Relaxed structures: R-3m PdCoO2(0001) on F-43m AlSb(111)A

9 cells of PdCoO2(0001) on 4 of AlSb(111)A, with [11-20] along [10-1]; the film is strained by +3.2% and +3.2% in the plane and −1.0% along its normal. The learned potential PET-MAD placed the film on the substrate, for up to three pairs of terminations. DFT then relaxed up to 6 Å on each side of the interface, with the rest of the substrate held and the rest of the film rigid, and the same atoms of each slab alone.

The interface (28 Al, 18 Co, 36 O, 18 Pd and 28 Sb atoms), relaxed in r2SCAN+rVV10:
128
Lattice="8.7189 0 0 -4.3594 7.5508 0 0 0 48" pbc="T T F"
Al 0.002 5.039 7.064
Sb 4.36 2.517 7.799
Sb 0.002 2.628 8.174
Sb -2.088 6.24 8.177
Sb 2.092 6.245 8.173
Al 0.003 0.008 8.732
Al 2.34 3.688 9.05
Al 6.38 3.685 9.05
Al 4.361 0.185 9.055
Sb 0.001 0 11.506
Sb 4.36 0.008 11.703
Sb 2.188 3.77 11.7
Sb 6.532 3.77 11.699
Al 2.18 1.258 12.526
Al 6.539 1.258 12.526
Al 0 5.034 12.526
Al 4.359 5.034 12.526
Sb 2.18 1.258 15.196
Sb 6.539 1.258 15.196
Sb 0 5.034 15.196
Sb 4.359 5.034 15.196
Al 0 2.517 16.085
Al 4.359 2.517 16.085
Al -2.18 6.292 16.085
Al 2.18 6.292 16.085
Sb 0 2.517 18.755
Sb 4.359 2.517 18.755
Sb -2.18 6.292 18.755
Sb 2.18 6.292 18.755
Al 0 0 19.645
Al 4.359 0 19.645
Al -2.18 3.775 19.645
Al 2.18 3.775 19.645
Sb 0 0 22.315
Sb 4.359 0 22.315
Sb -2.18 3.775 22.315
Sb 2.18 3.775 22.315
Al 2.18 1.258 23.204
Al 6.539 1.258 23.204
Al 0 5.034 23.204
Al 4.359 5.034 23.204
Sb -0.028 5.002 25.822
Sb 2.168 1.245 25.89
Sb 6.652 1.25 25.906
Sb 4.417 5.043 25.851
Al 2.166 6.228 26.645
Al 4.41 2.472 26.68
Al -2.115 6.286 26.925
Al 0.08 2.578 26.98
Sb 5.219 3.7 29.081
Sb 4.177 0.88 29.173
Sb 1.713 5.641 29.326
Sb -4.236 7.405 29.33
Al -0.996 2.692 29.444
Al 1.672 2.584 29.55
Al -1.592 5.841 29.471
Pd 5.893 1.776 31.025
Pd 0.096 6.654 31.167
Pd 0.125 1.623 31.29
Pd 3.005 1.63 31.327
Pd -1.34 4.229 31.267
Pd -2.874 6.681 31.349
Pd 2.986 6.696 31.296
Pd 1.546 4.159 31.365
Pd 4.378 4.194 31.372
O 5.865 1.663 33.338
O 0.042 1.666 33.415
O 2.929 1.669 33.412
O -1.408 4.174 33.412
O 1.485 4.157 33.438
O 4.376 4.192 33.432
O -2.858 6.689 33.439
O 0.037 6.688 33.368
O 2.948 6.7 33.407
Co 1.491 0.822 34.345
Co 4.406 0.822 34.3
Co 7.295 0.828 34.318
Co 0.03 3.336 34.348
Co 2.94 3.337 34.35
Co 5.854 3.331 34.315
Co -1.409 5.854 34.337
Co 1.484 5.861 34.327
Co 4.395 5.858 34.349
O -1.428 2.496 35.248
O 4.407 2.49 35.244
O 1.485 7.54 35.237
O 1.489 2.494 35.264
O -2.865 5.008 35.258
O 0.04 5.02 35.254
O 2.936 5.023 35.26
O -4.327 7.54 35.259
O -1.399 7.537 35.251
Pd -1.415 2.5 37.242
Pd 1.491 2.5 37.242
Pd 4.397 2.5 37.242
Pd -2.869 5.017 37.242
Pd 0.038 5.017 37.242
Pd 2.944 5.017 37.242
Pd -4.322 7.534 37.242
Pd -1.416 7.534 37.242
Pd 1.491 7.534 37.242
O -1.419 2.503 39.208
O 1.488 2.503 39.208
O 4.394 2.503 39.208
O -2.872 5.02 39.208
O 0.034 5.02 39.208
O 2.941 5.02 39.208
O -4.325 7.537 39.208
O -1.419 7.537 39.208
O 1.488 7.537 39.208
Co 0.034 1.666 40.156
Co 2.94 1.666 40.156
Co 5.847 1.666 40.156
Co -1.419 4.183 40.156
Co 1.487 4.183 40.156
Co 4.394 4.183 40.156
Co -2.872 6.7 40.156
Co 0.034 6.7 40.156
Co 2.94 6.7 40.156
O 1.488 0.828 40.986
O 4.394 0.828 40.986
O 7.301 0.828 40.986
O 0.035 3.345 40.986
O 2.941 3.345 40.986
O 5.848 3.345 40.986
O -1.418 5.862 40.986
O 1.488 5.862 40.986
O 4.394 5.862 40.986

The strained slab of R-3m PdCoO2(0001) alone (18 Co, 36 O and 18 Pd atoms), relaxed in r2SCAN+rVV10:
72
Lattice="8.7189 0 0 -4.3594 7.5508 0 0 0 23.04" pbc="T T F"
Pd 0.039 1.663 6.72
Pd 2.943 1.659 6.719
Pd 5.854 1.658 6.719
Pd -1.414 4.176 6.719
Pd 1.492 4.177 6.719
Pd 4.398 4.18 6.719
Pd -2.864 6.691 6.72
Pd 0.039 6.693 6.719
Pd 2.942 6.691 6.72
O 0.046 1.651 8.748
O 2.952 1.65 8.747
O 5.858 1.65 8.747
O -1.407 4.167 8.748
O 1.499 4.167 8.748
O 4.405 4.168 8.747
O -2.861 6.684 8.747
O 0.046 6.684 8.747
O 2.952 6.684 8.748
Co 1.499 0.811 9.67
Co 4.405 0.811 9.67
Co 7.311 0.811 9.67
Co 0.046 3.328 9.67
Co 2.952 3.328 9.67
Co 5.858 3.328 9.67
Co -1.407 5.845 9.67
Co 1.499 5.845 9.67
Co 4.405 5.845 9.67
O -1.408 2.49 10.595
O 1.498 2.49 10.595
O 4.404 2.49 10.596
O -2.861 5.007 10.595
O 0.045 5.007 10.595
O 2.951 5.007 10.595
O -4.315 7.524 10.595
O -1.409 7.524 10.596
O 1.498 7.524 10.595
Pd -1.41 2.492 12.592
Pd 1.496 2.492 12.592
Pd 4.402 2.492 12.592
Pd -2.864 5.009 12.592
Pd 0.043 5.009 12.592
Pd 2.949 5.009 12.592
Pd -4.317 7.526 12.592
Pd -1.41 7.526 12.592
Pd 1.496 7.526 12.592
O -1.414 2.495 14.558
O 1.493 2.495 14.558
O 4.399 2.495 14.558
O -2.867 5.012 14.558
O 0.039 5.012 14.558
O 2.946 5.012 14.558
O -4.32 7.529 14.558
O -1.414 7.529 14.558
O 1.493 7.529 14.558
Co 0.039 1.658 15.505
Co 2.945 1.658 15.505
Co 5.852 1.658 15.505
Co -1.414 4.175 15.505
Co 1.492 4.175 15.505
Co 4.399 4.175 15.505
Co -2.867 6.692 15.505
Co 0.039 6.692 15.505
Co 2.945 6.692 15.505
O 1.493 0.82 16.335
O 4.399 0.82 16.335
O 7.306 0.82 16.335
O 0.04 3.337 16.335
O 2.946 3.337 16.335
O 5.853 3.337 16.335
O -1.413 5.854 16.335
O 1.493 5.854 16.335
O 4.399 5.854 16.335

The interface (28 Al, 18 Co, 36 O, 18 Pd and 28 Sb atoms), relaxed in r2SCAN+rVV10:
128
Lattice="8.7189 0 0 -4.3594 7.5508 0 0 0 50.4" pbc="T T F"
Al 0.002 5.039 7.698
Sb 4.36 2.517 8.434
Sb 0.002 2.628 8.809
Sb -2.088 6.24 8.812
Sb 2.092 6.245 8.808
Al 0.003 0.008 9.367
Al 4.361 0.185 9.689
Al 2.34 3.688 9.684
Al 6.38 3.685 9.684
Sb 0.001 0 12.141
Sb 4.36 0.008 12.338
Sb 2.188 3.77 12.334
Sb 6.532 3.77 12.334
Al 2.18 1.258 13.161
Al 6.539 1.258 13.161
Al 0 5.034 13.161
Al 4.359 5.034 13.161
Sb 2.18 1.258 15.83
Sb 6.539 1.258 15.83
Sb 0 5.034 15.83
Sb 4.359 5.034 15.83
Al 0 2.517 16.72
Al 4.359 2.517 16.72
Al -2.18 6.292 16.72
Al 2.18 6.292 16.72
Sb 0 2.517 19.39
Sb 4.359 2.517 19.39
Sb -2.18 6.292 19.39
Sb 2.18 6.292 19.39
Al 0 0 20.28
Al 4.359 0 20.28
Al -2.18 3.775 20.28
Al 2.18 3.775 20.28
Sb 0 0 22.949
Sb 4.359 0 22.949
Sb -2.18 3.775 22.949
Sb 2.18 3.775 22.949
Al 2.18 1.258 23.839
Al 6.539 1.258 23.839
Al 0 5.034 23.839
Al 4.359 5.034 23.839
Sb -0.002 5.007 26.383
Sb 2.196 1.236 26.566
Sb 6.528 1.23 26.575
Sb 4.378 5.043 26.563
Al 0.004 2.556 27.366
Al -2.09 6.239 27.434
Al 2.113 6.215 27.406
Al 4.36 2.527 27.472
Sb 0.017 3.259 29.985
Sb 1.481 5.913 30.022
Sb 4.341 2.669 30.146
Sb -1.435 5.997 30.07
Al 2.246 3.601 31.644
Al 6.452 3.632 31.632
Al 4.312 0.66 31.911
O 1.538 2.468 32.915
O 7.133 2.476 32.9
O 2.85 4.772 32.903
O 5.82 4.779 32.901
O 4.334 7.417 32.91
O -1.378 7.502 32.929
O 1.308 7.501 32.904
O 4.325 2.249 33.023
O -0.027 4.885 33.046
Co -0.028 1.519 33.841
Co -2.961 6.592 33.843
Co 2.905 6.592 33.836
Co 4.333 4.029 33.933
Co 2.871 1.548 34.012
Co 5.792 1.548 33.995
Co -1.456 4.076 34.008
Co 1.402 4.077 34.01
Co -0.028 6.549 33.981
O 1.372 0.686 34.805
O 7.286 0.689 34.795
O 4.331 5.742 34.768
O 4.337 0.684 34.913
O -0.028 3.191 34.868
O 2.89 3.235 34.896
O 5.778 3.229 34.89
O -1.497 5.757 34.861
O 1.446 5.76 34.856
Pd 1.398 0.684 36.835
Pd 7.263 0.697 36.831
Pd 4.337 5.738 36.82
Pd 4.338 0.692 36.879
Pd -0.028 3.203 36.859
Pd 2.896 3.228 36.871
Pd 5.779 3.22 36.869
Pd -1.48 5.746 36.855
Pd 1.435 5.75 36.854
O 1.428 0.701 38.842
O 4.335 0.701 38.842
O 7.241 0.701 38.842
O -0.025 3.218 38.842
O 2.882 3.218 38.842
O 5.788 3.218 38.842
O -1.478 5.735 38.842
O 1.428 5.735 38.842
O 4.335 5.735 38.842
Co 1.428 2.379 39.763
Co 4.334 2.379 39.763
Co 7.24 2.379 39.763
Co -0.025 4.896 39.763
Co 2.881 4.896 39.763
Co 5.787 4.896 39.763
Co -1.479 7.413 39.763
Co 1.428 7.413 39.763
Co 4.334 7.413 39.763
O -0.024 1.542 40.67
O 2.882 1.542 40.67
O 5.788 1.542 40.67
O -1.477 4.058 40.67
O 1.429 4.058 40.67
O 4.335 4.058 40.67
O -2.93 6.575 40.67
O -0.024 6.575 40.67
O 2.882 6.575 40.67
Pd -0.013 1.551 42.719
Pd 2.893 1.551 42.719
Pd 5.8 1.551 42.719
Pd -1.466 4.068 42.719
Pd 1.44 4.068 42.719
Pd 4.347 4.068 42.719
Pd -2.919 6.585 42.719
Pd -0.013 6.585 42.719
Pd 2.893 6.585 42.719

The strained slab of R-3m PdCoO2(0001) alone (18 Co, 36 O and 18 Pd atoms), relaxed in r2SCAN+rVV10:
72
Lattice="8.7189 0 0 -4.3594 7.5508 0 0 0 23.04" pbc="T T F"
O 1.439 2.371 6.697
O 4.345 2.37 6.697
O 7.251 2.37 6.697
O -0.014 4.887 6.697
O 2.892 4.887 6.696
O 5.798 4.887 6.697
O -1.467 7.404 6.696
O 1.439 7.404 6.697
O 4.345 7.404 6.697
Co -0.015 1.532 7.548
Co 2.891 1.532 7.548
Co 5.798 1.532 7.549
Co -1.468 4.049 7.549
Co 1.438 4.049 7.548
Co 4.344 4.049 7.549
Co -2.921 6.566 7.548
Co -0.015 6.566 7.548
Co 2.891 6.566 7.549
O 1.438 0.693 8.49
O 4.344 0.693 8.489
O 7.251 0.693 8.489
O -0.015 3.21 8.49
O 2.891 3.21 8.49
O 5.797 3.21 8.489
O -1.468 5.727 8.49
O 1.438 5.727 8.49
O 4.345 5.727 8.489
Pd 1.438 0.691 10.462
Pd 4.344 0.691 10.462
Pd 7.25 0.691 10.462
Pd -0.015 3.208 10.462
Pd 2.891 3.208 10.462
Pd 5.797 3.208 10.462
Pd -1.468 5.725 10.462
Pd 1.438 5.725 10.462
Pd 4.344 5.725 10.462
O 1.437 0.689 12.459
O 4.343 0.689 12.459
O 7.249 0.689 12.459
O -0.016 3.206 12.459
O 2.89 3.206 12.459
O 5.796 3.206 12.459
O -1.47 5.723 12.459
O 1.437 5.723 12.459
O 4.343 5.723 12.459
Co 1.436 2.368 13.38
Co 4.342 2.368 13.38
Co 7.249 2.368 13.38
Co -0.017 4.885 13.38
Co 2.889 4.885 13.38
Co 5.796 4.885 13.38
Co -1.47 7.401 13.38
Co 1.436 7.401 13.38
Co 4.342 7.401 13.38
O -0.016 1.53 14.288
O 2.891 1.53 14.288
O 5.797 1.53 14.288
O -1.469 4.047 14.288
O 1.437 4.047 14.288
O 4.344 4.047 14.288
O -2.922 6.564 14.288
O -0.016 6.564 14.288
O 2.891 6.564 14.288
Pd -0.005 1.54 16.336
Pd 2.902 1.54 16.336
Pd 5.808 1.54 16.336
Pd -1.458 4.057 16.336
Pd 1.449 4.057 16.336
Pd 4.355 4.057 16.336
Pd -2.911 6.574 16.336
Pd -0.005 6.574 16.336
Pd 2.902 6.574 16.336
